Relaxed structures from a DFT study of Sn on P's site in free-standing monolayer phosphorene

They can include metastable forms and reference structures, such as a clean host or a free molecule. Learned potentials proposed many of the starting structures, and made any amorphous part.

A slab (P143Sn, net moment 1 μB), relaxed in HSE06:
144
Lattice="19.7035 0 0 0 27.4992 0 0 0 18" pbc="T T F"
P 1.692 25.611 7.722
P 8.213 25.601 7.749
P 11.491 25.601 7.748
P 18.012 25.612 7.722
P 6.566 17.898 7.84
P 9.852 17.896 7.833
P 13.138 17.898 7.839
P 1.641 21.029 7.814
P 4.922 21.008 7.801
P 8.206 21.002 7.782
P 11.497 21.002 7.781
P 14.782 21.008 7.801
P 18.063 21.03 7.813
P 0 22.496 7.808
P 3.29 22.488 7.803
P 6.566 22.476 7.769
P 9.852 22.469 7.759
P 13.138 22.476 7.768
P 16.414 22.488 7.802
P 4.921 25.648 7.795
P 14.783 25.648 7.794
P 0 27.003 7.777
P 6.588 27.089 7.783
P 9.852 27.075 7.757
P 13.116 27.089 7.782
P 4.931 2.751 7.942
P 8.21 2.771 7.871
P 11.494 2.771 7.871
P 14.773 2.751 7.941
P 9.852 4.24 7.919
P 0 13.315 7.94
P 3.28 13.318 7.936
P 6.564 13.321 7.928
P 9.852 13.324 7.923
P 13.14 13.321 7.927
P 16.424 13.318 7.936
P 1.641 16.434 7.873
P 4.922 16.431 7.869
P 8.208 16.428 7.862
P 11.496 16.428 7.862
P 14.782 16.431 7.868
P 18.064 16.434 7.873
P 0 17.903 7.856
P 3.282 17.902 7.851
P 16.422 17.902 7.85
P 3.293 27.134 7.861
P 16.411 27.134 7.86
P 3.262 4.191 8.049
P 6.56 4.231 7.956
P 13.144 4.231 7.955
P 16.442 4.191 8.048
P 4.925 7.29 8.02
P 8.208 7.306 7.988
P 11.496 7.307 7.988
P 14.779 7.29 8.019
P 0 8.731 8.039
P 3.269 8.74 8.027
P 16.435 8.74 8.026
P 6.561 8.768 7.995
P 9.852 8.773 7.987
P 13.143 8.768 7.994
P 1.641 11.847 7.97
P 18.063 11.847 7.97
P 4.923 11.851 7.96
P 8.209 11.856 7.952
P 11.495 11.856 7.951
P 14.781 11.851 7.959
P 1.638 7.261 8.07
P 18.067 7.261 8.069
P 1.657 2.678 8.198
P 18.047 2.678 8.198
P 0 4.12 8.167
P 9.852 0.377 9.847
P 6.576 23.313 9.84
P 9.852 23.304 9.829
P 13.128 23.313 9.839
P 1.66 24.802 9.791
P 8.218 24.776 9.826
P 11.486 24.776 9.826
P 18.043 24.802 9.791
P 6.639 0.366 9.873
P 13.065 0.365 9.872
P 8.241 1.85 9.906
P 11.463 1.85 9.905
P 6.572 18.748 9.905
P 13.132 18.748 9.905
P 0 18.755 9.921
P 3.285 18.754 9.916
P 9.852 18.75 9.897
P 16.419 18.754 9.915
P 1.642 20.222 9.896
P 4.931 20.218 9.889
P 8.211 20.219 9.874
P 11.493 20.219 9.874
P 14.773 20.218 9.889
P 18.062 20.222 9.896
P 3.3 23.325 9.879
P 16.404 23.325 9.878
P 0 23.36 9.876
P 4.947 24.791 9.86
P 14.757 24.791 9.859
P 3.394 0.37 9.992
P 16.31 0.369 9.992
P 5.019 1.82 9.971
P 14.684 1.82 9.97
P 9.852 4.996 10.023
P 8.211 11.073 10.043
P 11.493 11.073 10.043
P 0 14.182 9.999
P 3.284 14.182 9.996
P 6.568 14.182 9.989
P 9.852 14.182 9.985
P 13.136 14.182 9.988
P 16.42 14.182 9.995
P 1.642 15.65 9.966
P 18.062 15.65 9.965
P 4.926 15.65 9.962
P 8.21 15.65 9.956
P 11.494 15.65 9.956
P 14.778 15.65 9.961
P 3.313 5.006 10.125
P 6.582 4.998 10.055
P 13.122 4.998 10.054
P 16.391 5.006 10.124
P 4.95 6.478 10.099
P 8.218 6.47 10.06
P 11.486 6.47 10.06
P 14.754 6.479 10.097
P 0 9.599 10.097
P 3.286 9.599 10.088
P 6.57 9.601 10.067
P 9.852 9.602 10.06
P 13.134 9.601 10.066
P 16.418 9.599 10.088
P 1.643 11.067 10.064
P 4.927 11.069 10.052
P 14.777 11.069 10.052
P 18.061 11.067 10.064
P 0 5.005 10.206
P 1.658 6.467 10.158
P 18.046 6.467 10.158
Sn 0 0.17 10.262
P 1.859 1.898 10.278
P 17.844 1.897 10.278

A slab (P143Sn, charge -1), relaxed in r2SCAN+rVV10:
144
Lattice="19.7268 0 0 0 27.5215 0 0 0 18" pbc="T T F"
P 9.864 17.916 7.544
P 8.217 21.033 7.542
P 11.511 21.033 7.542
P 6.573 22.504 7.549
P 9.864 22.499 7.541
P 13.154 22.504 7.549
P 9.864 27.082 7.545
P 4.936 2.735 7.645
P 8.219 2.749 7.579
P 11.508 2.749 7.58
P 14.792 2.735 7.645
P 6.569 4.211 7.621
P 9.864 4.216 7.59
P 13.159 4.21 7.621
P 4.934 7.305 7.634
P 8.218 7.323 7.607
P 11.509 7.323 7.606
P 14.794 7.305 7.633
P 3.273 8.753 7.645
P 6.57 8.787 7.614
P 9.864 8.791 7.607
P 13.158 8.787 7.613
P 16.455 8.753 7.645
P 1.642 11.869 7.609
P 4.927 11.874 7.6
P 8.218 11.881 7.592
P 11.509 11.881 7.591
P 14.801 11.874 7.599
P 18.086 11.869 7.609
P 0 13.339 7.598
P 3.282 13.342 7.594
P 6.57 13.346 7.585
P 9.864 13.35 7.58
P 13.158 13.346 7.585
P 16.446 13.342 7.594
P 8.218 16.447 7.557
P 11.51 16.447 7.557
P 1.642 16.456 7.572
P 4.927 16.453 7.565
P 14.801 16.453 7.565
P 18.086 16.456 7.572
P 0 17.928 7.562
P 3.285 17.926 7.559
P 6.574 17.918 7.55
P 13.153 17.918 7.55
P 16.443 17.926 7.559
P 4.931 21.032 7.551
P 14.797 21.032 7.551
P 1.642 21.053 7.57
P 18.085 21.054 7.57
P 0 22.527 7.574
P 3.296 22.513 7.576
P 16.432 22.513 7.576
P 8.215 25.615 7.556
P 11.513 25.615 7.556
P 1.644 25.662 7.642
P 4.902 25.661 7.634
P 14.826 25.661 7.634
P 18.084 25.662 7.642
P 6.577 27.092 7.585
P 13.151 27.092 7.585
P 3.271 4.188 7.692
P 16.457 4.188 7.692
P 1.639 7.27 7.679
P 18.089 7.27 7.679
P 0 8.744 7.66
P 3.275 27.143 7.715
P 16.453 27.143 7.714
P 0.001 4.118 7.802
P 1.66 2.674 7.872
P 18.068 2.674 7.871
P 0.001 27.093 7.882
P 9.864 0.406 9.626
P 8.248 1.878 9.649
P 11.479 1.878 9.649
P 6.579 18.743 9.637
P 9.864 18.744 9.63
P 13.149 18.743 9.637
P 3.288 18.752 9.647
P 16.439 18.752 9.647
P 4.938 20.214 9.641
P 8.221 20.212 9.632
P 11.507 20.212 9.632
P 14.79 20.214 9.641
P 6.587 23.313 9.644
P 9.864 23.314 9.632
P 13.141 23.313 9.644
P 8.225 24.784 9.641
P 11.503 24.783 9.641
P 6.632 0.407 9.661
P 13.096 0.406 9.661
P 5.019 1.876 9.717
P 14.709 1.876 9.717
P 6.589 5.031 9.712
P 9.864 5.029 9.684
P 13.138 5.031 9.712
P 4.951 6.505 9.727
P 8.227 6.5 9.695
P 11.5 6.5 9.694
P 14.777 6.505 9.726
P 0 9.6 9.736
P 3.29 9.601 9.724
P 6.579 9.609 9.702
P 9.864 9.612 9.695
P 13.149 9.609 9.701
P 16.438 9.601 9.724
P 1.645 11.069 9.709
P 4.931 11.073 9.697
P 8.22 11.081 9.688
P 11.507 11.081 9.688
P 14.797 11.073 9.696
P 18.083 11.07 9.709
P 0 14.18 9.681
P 3.287 14.18 9.677
P 6.575 14.18 9.669
P 9.864 14.179 9.665
P 13.153 14.179 9.669
P 16.441 14.18 9.677
P 1.644 15.649 9.669
P 4.931 15.649 9.662
P 8.22 15.647 9.654
P 11.508 15.647 9.655
P 14.797 15.649 9.662
P 18.084 15.65 9.668
P 0 18.753 9.652
P 1.644 20.222 9.657
P 18.083 20.222 9.657
P 0 23.324 9.675
P 3.312 23.288 9.681
P 16.416 23.289 9.682
P 1.673 24.765 9.688
P 4.943 24.776 9.698
P 14.785 24.776 9.698
P 18.055 24.765 9.688
P 3.361 0.461 9.817
P 16.367 0.461 9.816
P 0 5.02 9.848
P 3.319 5.026 9.771
P 16.409 5.026 9.77
P 1.658 6.484 9.784
P 18.07 6.484 9.784
P 1.813 1.985 9.975
P 17.915 1.985 9.974
Sn 0.001 0.195 10.459

A slab (P143Sn, charge -1), relaxed in HSE06:
144
Lattice="19.7035 0 0 0 27.4992 0 0 0 18" pbc="T T F"
P 6.568 17.902 7.547
P 9.852 17.9 7.543
P 13.136 17.902 7.546
P 4.926 21.012 7.547
P 8.207 21.012 7.54
P 11.496 21.012 7.54
P 14.778 21.012 7.546
P 6.566 22.483 7.545
P 9.852 22.478 7.538
P 13.138 22.483 7.544
P 9.852 27.057 7.54
P 4.929 2.732 7.639
P 8.21 2.747 7.575
P 11.494 2.746 7.575
P 14.775 2.732 7.639
P 6.561 4.207 7.616
P 9.852 4.213 7.586
P 13.143 4.207 7.615
P 4.929 7.298 7.623
P 8.209 7.316 7.6
P 11.495 7.316 7.6
P 14.775 7.299 7.623
P 0 8.736 7.646
P 3.269 8.746 7.633
P 16.434 8.746 7.633
P 6.562 8.779 7.606
P 9.852 8.783 7.601
P 13.141 8.78 7.606
P 1.64 11.857 7.6
P 4.922 11.863 7.592
P 8.209 11.869 7.587
P 11.495 11.869 7.586
P 14.782 11.863 7.592
P 18.064 11.857 7.6
P 0 13.327 7.589
P 3.279 13.329 7.585
P 6.563 13.334 7.579
P 9.852 13.338 7.576
P 13.141 13.334 7.579
P 16.425 13.329 7.585
P 1.64 16.44 7.562
P 4.922 16.438 7.559
P 8.209 16.432 7.554
P 11.495 16.432 7.554
P 14.782 16.438 7.558
P 18.064 16.44 7.562
P 0 17.911 7.553
P 3.282 17.909 7.552
P 16.422 17.909 7.551
P 1.641 21.033 7.562
P 18.063 21.033 7.562
P 0 22.505 7.567
P 3.292 22.492 7.571
P 16.412 22.492 7.57
P 1.64 25.639 7.635
P 4.894 25.639 7.63
P 8.204 25.592 7.551
P 11.499 25.592 7.55
P 14.81 25.639 7.629
P 18.064 25.639 7.636
P 6.569 27.068 7.58
P 13.135 27.068 7.579
P 3.267 4.184 7.683
P 16.437 4.184 7.683
P 1.638 7.264 7.665
P 18.066 7.264 7.665
P 3.269 27.121 7.711
P 16.435 27.121 7.71
P 0 4.113 7.791
P 1.66 2.671 7.864
P 18.044 2.671 7.865
P 0 27.067 7.89
P 6.625 0.405 9.644
P 9.852 0.404 9.608
P 13.08 0.405 9.643
P 8.239 1.876 9.632
P 11.466 1.876 9.632
P 9.852 14.165 9.649
P 1.641 15.635 9.646
P 4.925 15.634 9.642
P 8.209 15.632 9.639
P 11.495 15.632 9.639
P 14.779 15.634 9.642
P 18.062 15.635 9.646
P 0 18.734 9.63
P 3.284 18.733 9.627
P 6.57 18.724 9.622
P 9.852 18.726 9.617
P 13.134 18.725 9.622
P 16.42 18.733 9.627
P 1.642 20.202 9.636
P 4.931 20.195 9.624
P 8.211 20.194 9.618
P 11.493 20.194 9.618
P 14.773 20.195 9.624
P 18.062 20.202 9.636
P 6.579 23.291 9.627
P 9.852 23.294 9.616
P 13.125 23.292 9.627
P 8.215 24.762 9.624
P 11.489 24.762 9.623
P 5.012 1.874 9.7
P 14.691 1.874 9.7
P 3.313 5.023 9.749
P 6.58 5.027 9.694
P 9.852 5.025 9.667
P 13.124 5.027 9.693
P 16.39 5.023 9.749
P 4.944 6.501 9.705
P 8.217 6.496 9.677
P 11.487 6.495 9.676
P 14.76 6.501 9.705
P 0 9.589 9.711
P 3.285 9.59 9.701
P 6.571 9.599 9.682
P 9.852 9.602 9.678
P 13.133 9.599 9.682
P 16.418 9.59 9.701
P 1.642 11.058 9.687
P 4.924 11.062 9.677
P 8.21 11.07 9.671
P 11.494 11.07 9.671
P 14.779 11.063 9.676
P 18.062 11.058 9.687
P 0 14.166 9.658
P 3.283 14.166 9.656
P 6.566 14.165 9.651
P 13.138 14.165 9.651
P 16.421 14.166 9.656
P 0 23.3 9.655
P 3.307 23.265 9.664
P 16.397 23.266 9.664
P 1.67 24.741 9.669
P 18.034 24.742 9.669
P 4.936 24.753 9.681
P 14.768 24.753 9.68
P 3.358 0.458 9.799
P 16.346 0.458 9.799
P 0 5.018 9.823
P 1.656 6.48 9.758
P 18.048 6.481 9.758
P 1.816 1.989 9.962
P 17.887 1.99 9.962
Sn 0 0.204 10.462

A slab (P143Sn, charge -2, net moment 1 μB), relaxed in r2SCAN+rVV10:
144
Lattice="19.7268 0 0 0 27.5215 0 0 0 18" pbc="T T F"
P 1.67 11.892 7.328
P 4.975 11.898 7.332
P 18.098 11.884 7.35
P 16.45 13.35 7.329
P 0.015 13.355 7.309
P 3.318 13.36 7.305
P 6.618 13.365 7.318
P 9.9 13.354 7.334
P 13.17 13.351 7.339
P 1.63 16.477 7.316
P 4.915 16.474 7.321
P 8.195 16.468 7.325
P 11.475 16.468 7.325
P 14.769 16.473 7.32
P 18.064 16.476 7.314
P 9.83 17.94 7.35
P 13.116 17.937 7.343
P 16.413 17.943 7.341
P 19.709 17.945 7.344
P 0.03 8.792 7.438
P 3.4 8.854 7.391
P 8.26 11.888 7.354
P 11.536 11.876 7.371
P 14.81 11.877 7.374
P 3.272 17.946 7.35
P 6.554 17.943 7.352
P 11.396 21.035 7.446
P 14.696 21.008 7.418
P 18.031 21.044 7.436
P 1.743 7.387 7.472
P 5.037 7.365 7.489
P 9.967 8.716 7.516
P 13.221 8.693 7.543
P 6.704 8.799 7.455
P 16.453 8.759 7.502
P 1.611 21.061 7.46
P 4.878 21.085 7.477
P 8.131 21.09 7.477
P 9.782 22.539 7.534
P 13.05 22.488 7.492
P 16.344 22.476 7.503
P 19.68 22.514 7.522
P 0.048 4.413 7.584
P 3.435 4.379 7.637
P 11.588 7.227 7.632
P 14.867 7.232 7.637
P 8.305 7.28 7.567
P 18.112 7.314 7.577
P 3.235 22.55 7.565
P 6.5 22.569 7.557
P 17.983 25.53 7.551
P 1.725 3.001 7.71
P 6.654 4.177 7.747
P 14.656 25.523 7.66
P 8.111 25.717 7.75
P 8.274 2.69 7.843
P 4.948 2.783 7.763
P 9.966 4.117 7.808
P 1.516 25.667 7.764
P 11.414 25.678 7.75
P 4.778 25.756 7.788
P 16.334 26.963 7.818
P 13.104 27.082 7.832
P 3.097 27.2 7.817
P 6.458 27.183 7.822
P 9.784 27.156 7.834
P 11.608 2.636 7.906
P 13.325 4.034 7.923
P 16.615 4.033 8.039
P 14.98 2.563 8.08
P 18.406 2.733 8.076
P 19.535 26.999 8.084
P 1.694 11.143 9.448
P 0.003 14.182 9.405
P 3.292 14.177 9.405
P 6.582 14.18 9.418
P 9.868 14.185 9.428
P 13.151 14.192 9.428
P 16.44 14.189 9.418
P 1.647 15.642 9.408
P 4.933 15.641 9.415
P 8.22 15.647 9.423
P 18.085 15.649 9.408
P 11.503 15.655 9.424
P 14.794 15.654 9.417
P 0.052 9.678 9.504
P 3.353 9.691 9.477
P 6.639 9.688 9.522
P 8.283 11.144 9.482
P 11.556 11.127 9.498
P 14.829 11.14 9.502
P 18.127 11.137 9.473
P 4.994 11.155 9.457
P 3.252 18.698 9.475
P 6.532 18.696 9.478
P 9.804 18.692 9.474
P 13.092 18.688 9.464
P 16.392 18.7 9.458
P 19.687 18.699 9.465
P 1.605 20.161 9.52
P 4.892 20.163 9.533
P 8.166 20.164 9.534
P 11.445 20.153 9.515
P 14.733 20.153 9.494
P 18.038 20.162 9.502
P 5.042 6.685 9.637
P 1.769 6.754 9.607
P 9.916 9.666 9.56
P 13.199 9.663 9.579
P 16.478 9.68 9.552
P 16.316 23.132 9.64
P 13.04 23.177 9.63
P 17.952 24.602 9.575
P 0.146 5.297 9.655
P 3.385 5.254 9.704
P 8.305 6.57 9.709
P 18.173 6.679 9.73
P 3.226 23.232 9.713
P 19.655 23.214 9.653
P 6.481 23.298 9.694
P 9.762 23.257 9.672
P 14.688 24.624 9.716
P 9.927 5.075 9.839
P 6.623 5.154 9.777
P 11.592 6.522 9.774
P 14.881 6.557 9.793
P 1.572 24.695 9.769
P 8.136 24.746 9.776
P 11.433 24.682 9.766
P 4.824 24.751 9.807
P 6.45 0.477 9.914
P 3.005 0.623 9.871
P 8.171 1.901 9.946
P 4.802 1.971 9.874
P 1.649 2.466 9.872
P 13.253 5.065 9.918
P 13.151 0.29 9.976
P 9.803 0.391 9.952
P 11.526 1.803 9.986
P 16.577 5.15 9.975
P 16.337 27.419 9.983
P 14.948 1.609 10.116
P 19.174 2.353 10.165
Sn 18.936 27.354 10.695

A slab (P143Sn, charge -2, net moment 1 μB), relaxed in r2SCAN+rVV10:
144
Lattice="19.7268 0 0 0 27.5215 0 0 0 18" pbc="T T F"
P 8.22 7.309 7.547
P 11.507 7.309 7.546
P 6.573 8.774 7.529
P 9.864 8.778 7.522
P 13.155 8.774 7.528
P 1.644 11.873 7.504
P 4.931 11.879 7.494
P 8.22 11.885 7.485
P 11.507 11.885 7.485
P 14.797 11.879 7.493
P 18.084 11.873 7.504
P 0.001 13.343 7.495
P 3.285 13.346 7.49
P 16.443 13.346 7.49
P 6.573 13.351 7.482
P 9.864 13.355 7.478
P 13.154 13.351 7.482
P 1.644 16.476 7.504
P 4.931 16.472 7.5
P 8.22 16.466 7.494
P 11.508 16.467 7.494
P 14.797 16.472 7.5
P 18.084 16.476 7.504
P 0.001 17.946 7.523
P 3.288 17.944 7.522
P 6.578 17.937 7.516
P 9.864 17.935 7.511
P 13.15 17.937 7.516
P 16.439 17.944 7.522
P 8.221 2.729 7.614
P 11.507 2.729 7.613
P 6.572 4.191 7.625
P 9.864 4.196 7.593
P 13.156 4.19 7.624
P 1.641 7.258 7.619
P 4.938 7.292 7.574
P 14.79 7.292 7.573
P 18.087 7.259 7.618
P 0.001 8.731 7.575
P 3.276 8.739 7.56
P 16.452 8.74 7.559
P 4.935 21.047 7.578
P 8.218 21.049 7.572
P 11.509 21.048 7.572
P 14.793 21.047 7.579
P 1.644 21.07 7.595
P 18.084 21.07 7.595
P 0 22.54 7.626
P 3.299 22.526 7.629
P 6.576 22.518 7.603
P 9.864 22.512 7.597
P 13.152 22.518 7.603
P 16.429 22.526 7.629
P 8.216 25.612 7.634
P 11.512 25.612 7.634
P 9.864 27.076 7.62
P 4.939 2.716 7.679
P 14.789 2.716 7.679
P 3.274 4.168 7.697
P 16.454 4.168 7.696
P 1.645 25.66 7.717
P 4.906 25.659 7.712
P 14.822 25.658 7.712
P 18.082 25.66 7.717
P 6.58 27.088 7.661
P 13.148 27.088 7.661
P 0 4.1 7.808
P 3.278 27.137 7.789
P 16.449 27.137 7.79
P 1.661 2.66 7.905
P 18.066 2.66 7.905
P 0 27.089 7.955
P 0 9.611 9.645
P 3.292 9.613 9.634
P 6.582 9.62 9.616
P 9.864 9.622 9.612
P 13.146 9.62 9.615
P 16.435 9.612 9.634
P 1.646 11.078 9.61
P 4.934 11.082 9.6
P 8.222 11.089 9.595
P 11.506 11.089 9.595
P 14.794 11.082 9.6
P 18.081 11.077 9.61
P 0 14.17 9.588
P 3.289 14.169 9.586
P 6.577 14.168 9.583
P 9.864 14.167 9.582
P 13.151 14.168 9.583
P 16.439 14.169 9.586
P 1.645 15.636 9.593
P 4.934 15.635 9.591
P 8.221 15.634 9.589
P 11.507 15.634 9.589
P 14.794 15.635 9.591
P 18.083 15.636 9.593
P 0 18.729 9.634
P 3.29 18.729 9.633
P 6.581 18.719 9.63
P 9.864 18.721 9.626
P 13.147 18.719 9.63
P 16.438 18.729 9.633
P 6.635 0.419 9.737
P 9.864 0.419 9.703
P 13.094 0.419 9.737
P 8.25 1.892 9.707
P 11.479 1.892 9.707
P 6.592 5.055 9.705
P 9.864 5.053 9.678
P 13.136 5.055 9.704
P 1.66 6.509 9.742
P 4.954 6.529 9.688
P 8.229 6.523 9.66
P 11.499 6.523 9.66
P 14.774 6.529 9.687
P 18.068 6.509 9.741
P 1.645 20.197 9.668
P 4.94 20.189 9.659
P 8.222 20.188 9.655
P 11.506 20.188 9.655
P 14.788 20.189 9.659
P 18.082 20.197 9.668
P 0 23.313 9.74
P 3.313 23.278 9.749
P 6.59 23.301 9.717
P 9.864 23.304 9.708
P 13.138 23.301 9.717
P 16.414 23.278 9.749
P 8.226 24.774 9.725
P 11.502 24.774 9.725
P 5.022 1.891 9.771
P 14.706 1.891 9.771
P 0 5.049 9.835
P 3.32 5.053 9.759
P 16.407 5.053 9.758
P 1.674 24.754 9.763
P 4.945 24.764 9.778
P 14.782 24.764 9.778
P 18.054 24.754 9.763
P 3.364 0.477 9.887
P 16.363 0.478 9.888
P 1.814 2.002 10.022
P 17.912 2.002 10.022
Sn -0.001 0.218 10.522

A slab (P143Sn, charge +1), relaxed in HSE06:
144
Lattice="19.7035 0 0 0 27.4992 0 0 0 18" pbc="T T F"
P 0 26.937 7.495
P 1.728 25.566 7.614
P 17.977 25.566 7.613
P 4.959 25.613 7.805
P 8.226 25.568 7.824
P 11.477 25.567 7.823
P 14.745 25.614 7.803
P 3.326 27.109 7.771
P 6.615 27.072 7.796
P 9.852 27.053 7.804
P 13.089 27.071 7.794
P 16.378 27.108 7.769
P 4.931 2.769 8.043
P 8.21 2.804 7.972
P 11.493 2.804 7.97
P 14.772 2.769 8.04
P 6.564 22.431 8.038
P 9.852 22.414 8.021
P 13.14 22.43 8.035
P 6.556 4.258 8.124
P 9.851 4.275 8.083
P 13.148 4.258 8.122
P 8.201 20.953 8.14
P 11.502 20.953 8.138
P 0 22.449 8.062
P 3.277 22.468 8.087
P 16.427 22.468 8.085
P 3.248 4.179 8.242
P 16.456 4.179 8.239
P 1.645 21.005 8.193
P 4.905 20.989 8.187
P 14.799 20.988 8.184
P 18.06 21.005 8.192
P 1.644 2.662 8.299
P 18.061 2.663 8.298
P 0.001 4.114 8.343
P 4.921 7.303 8.34
P 8.207 7.323 8.307
P 11.496 7.323 8.305
P 14.783 7.303 8.336
P 6.562 17.908 8.341
P 9.852 17.903 8.33
P 13.142 17.908 8.34
P 1.639 7.274 8.387
P 18.065 7.274 8.384
P 0.001 8.741 8.405
P 3.269 8.754 8.396
P 6.557 8.78 8.368
P 9.851 8.789 8.361
P 13.146 8.781 8.365
P 16.435 8.755 8.393
P 1.642 11.87 8.436
P 4.924 11.873 8.431
P 8.209 11.876 8.426
P 11.495 11.877 8.425
P 14.78 11.873 8.429
P 18.063 11.87 8.435
P 0 13.336 8.438
P 3.281 13.338 8.436
P 6.565 13.342 8.431
P 9.852 13.344 8.427
P 13.139 13.342 8.429
P 16.423 13.339 8.435
P 1.641 16.449 8.392
P 4.919 16.443 8.389
P 8.206 16.44 8.38
P 11.498 16.44 8.379
P 14.785 16.443 8.388
P 18.064 16.449 8.392
P 0 17.913 8.367
P 3.281 17.913 8.36
P 16.423 17.913 8.359
P 1.634 24.966 9.746
P 18.069 24.966 9.745
Sn -0.001 0.088 9.945
P 3.412 0.27 9.93
P 6.651 0.325 9.897
P 13.053 0.325 9.895
P 16.292 0.27 9.928
P 9.852 0.356 9.896
P 8.223 24.847 9.945
P 11.481 24.847 9.944
P 4.966 24.911 9.93
P 14.738 24.911 9.928
P 5.01 1.746 10.029
P 14.694 1.746 10.026
P 8.237 1.822 9.977
P 11.467 1.822 9.976
P 6.567 23.404 10.045
P 9.852 23.372 10.036
P 13.137 23.404 10.042
P 0 23.54 10.041
P 3.277 23.51 10.09
P 16.427 23.51 10.088
P 9.852 4.922 10.224
P 1.861 1.735 10.348
P 17.842 1.736 10.347
P 3.307 4.924 10.348
P 6.58 4.92 10.26
P 13.124 4.92 10.258
P 16.396 4.924 10.344
P 8.217 6.393 10.339
P 11.487 6.394 10.338
P 1.64 20.297 10.314
P 4.928 20.296 10.312
P 8.21 20.293 10.276
P 11.494 20.293 10.274
P 14.775 20.296 10.309
P 18.064 20.297 10.313
P -0.001 4.921 10.417
P 1.655 6.385 10.439
P 4.947 6.395 10.38
P 14.757 6.396 10.376
P 18.048 6.385 10.436
P 0 18.83 10.405
P 3.283 18.83 10.4
P 6.57 18.823 10.38
P 9.852 18.823 10.366
P 13.134 18.823 10.378
P 16.42 18.83 10.398
P 0 9.552 10.49
P 3.285 9.553 10.486
P 6.568 9.552 10.467
P 9.852 9.552 10.462
P 13.136 9.551 10.464
P 16.419 9.552 10.483
P 1.641 11.022 10.505
P 4.927 11.024 10.499
P 8.21 11.025 10.492
P 11.495 11.024 10.491
P 14.777 11.024 10.497
P 18.062 11.021 10.504
P 0 14.184 10.505
P 3.284 14.184 10.505
P 6.569 14.186 10.5
P 9.852 14.189 10.497
P 13.135 14.186 10.499
P 16.42 14.184 10.504
P 1.641 15.654 10.483
P 4.925 15.656 10.482
P 8.209 15.66 10.475
P 11.495 15.66 10.474
P 14.779 15.656 10.481
P 18.062 15.654 10.483

A slab (P143Sn, charge +1), relaxed in HSE06:
144
Lattice="19.7035 0 0 0 27.4992 0 0 0 18" pbc="T T F"
P 3.43 26.802 7.112
P 1.69 25.447 7.246
P 5.093 25.376 7.318
P 6.627 26.968 7.345
P 0.303 27.152 7.309
P 4.843 2.726 7.397
P 1.52 2.762 7.364
P 8.147 2.717 7.471
P 6.501 4.191 7.522
P 8.304 25.545 7.476
P 9.901 27.058 7.492
P 11.439 2.714 7.574
P 3.179 4.159 7.606
P 9.797 4.186 7.564
P 13.088 4.18 7.634
P 4.968 20.987 7.646
P 6.636 22.433 7.591
P 3.327 22.462 7.607
P 9.913 22.477 7.627
P 11.572 25.614 7.565
P 14.889 25.739 7.648
P 13.169 27.137 7.604
P 14.706 2.687 7.693
P 16.373 4.129 7.7
P 19.591 4.178 7.703
P 1.603 7.274 7.718
P 4.872 7.276 7.674
P 8.163 7.282 7.657
P 11.453 7.287 7.667
P 14.742 7.279 7.697
P 18.031 7.262 7.734
P 3.239 8.748 7.708
P 6.517 8.744 7.692
P 16.396 8.736 7.73
P 19.665 8.738 7.731
P 9.807 8.753 7.687
P 13.101 8.753 7.699
P 1.631 11.87 7.74
P 4.916 11.874 7.732
P 8.198 11.873 7.728
P 11.483 11.868 7.732
P 14.769 11.864 7.74
P 18.052 11.864 7.745
P 3.273 13.34 7.741
P 6.559 13.343 7.738
P 9.845 13.34 7.739
P 13.13 13.334 7.744
P 16.412 13.334 7.748
P 19.693 13.336 7.746
P 1.654 16.458 7.737
P 4.944 16.457 7.734
P 8.238 16.459 7.739
P 11.527 16.463 7.747
P 18.074 16.462 7.748
P 0.014 17.927 7.741
P 3.3 17.923 7.728
P 6.592 17.923 7.727
P 9.884 17.927 7.737
P 13.167 17.936 7.744
P 1.653 21.033 7.667
P 8.288 20.979 7.657
P 11.579 21.04 7.691
P 14.858 21.105 7.736
P 18.077 21.058 7.709
P 0.016 22.508 7.655
P 13.198 22.542 7.685
P 16.494 22.582 7.708
P 18.197 25.92 7.691
P 14.8 16.461 7.751
P 16.438 17.934 7.753
P 16.471 27.297 7.779
P 18.017 2.655 7.859
P 1.337 1.068 8.872
P 3.295 0.113 9.174
P 6.484 0.314 9.418
P 4.787 1.736 9.385
P 1.719 24.881 9.417
P 8.092 1.818 9.514
P 5.014 24.814 9.479
P 9.764 0.382 9.564
P 11.376 1.874 9.644
P 6.51 4.907 9.642
P 6.629 23.33 9.633
P 3.34 23.399 9.633
P 8.255 24.815 9.593
P 13.025 0.414 9.692
P 3.227 4.911 9.714
P 9.788 4.939 9.669
P 13.067 4.969 9.724
P 4.876 6.377 9.724
P 8.139 6.394 9.708
P 11.418 6.427 9.728
P 0.088 23.443 9.692
P 9.904 23.359 9.679
P 13.201 23.417 9.739
P 11.528 24.853 9.667
P 14.828 24.92 9.722
P 18.203 24.971 9.701
P 14.616 1.918 9.786
P 19.686 4.95 9.788
P 16.352 4.964 9.77
P 1.622 6.421 9.785
P 14.714 6.438 9.764
P 18.02 6.41 9.805
P 6.539 9.549 9.779
P 9.821 9.547 9.776
P 3.263 9.559 9.791
P 13.107 9.55 9.786
P 16.395 9.555 9.808
P 19.682 9.561 9.808
P 1.623 11.029 9.811
P 4.906 11.027 9.801
P 8.183 11.019 9.795
P 11.465 11.019 9.8
P 14.751 11.021 9.81
P 18.038 11.027 9.817
P 0.005 14.163 9.822
P 3.289 14.167 9.817
P 6.573 14.167 9.815
P 9.858 14.164 9.817
P 13.141 14.157 9.823
P 16.424 14.159 9.825
P 1.647 15.635 9.815
P 4.932 15.637 9.813
P 8.219 15.636 9.816
P 11.505 15.631 9.822
P 14.784 15.628 9.826
P 18.067 15.631 9.823
P 0.031 18.781 9.806
P 3.312 18.778 9.792
P 6.603 18.773 9.793
P 9.899 18.773 9.805
P 13.183 18.791 9.812
P 16.452 18.781 9.824
P 4.959 20.244 9.751
P 8.253 20.239 9.763
P 1.672 20.25 9.762
P 11.537 20.254 9.784
P 14.824 20.265 9.812
P 18.095 20.25 9.794
P 16.521 23.508 9.762
P 16.308 0.518 9.894
P 17.891 2.008 9.991
Sn 19.559 0.289 10.888
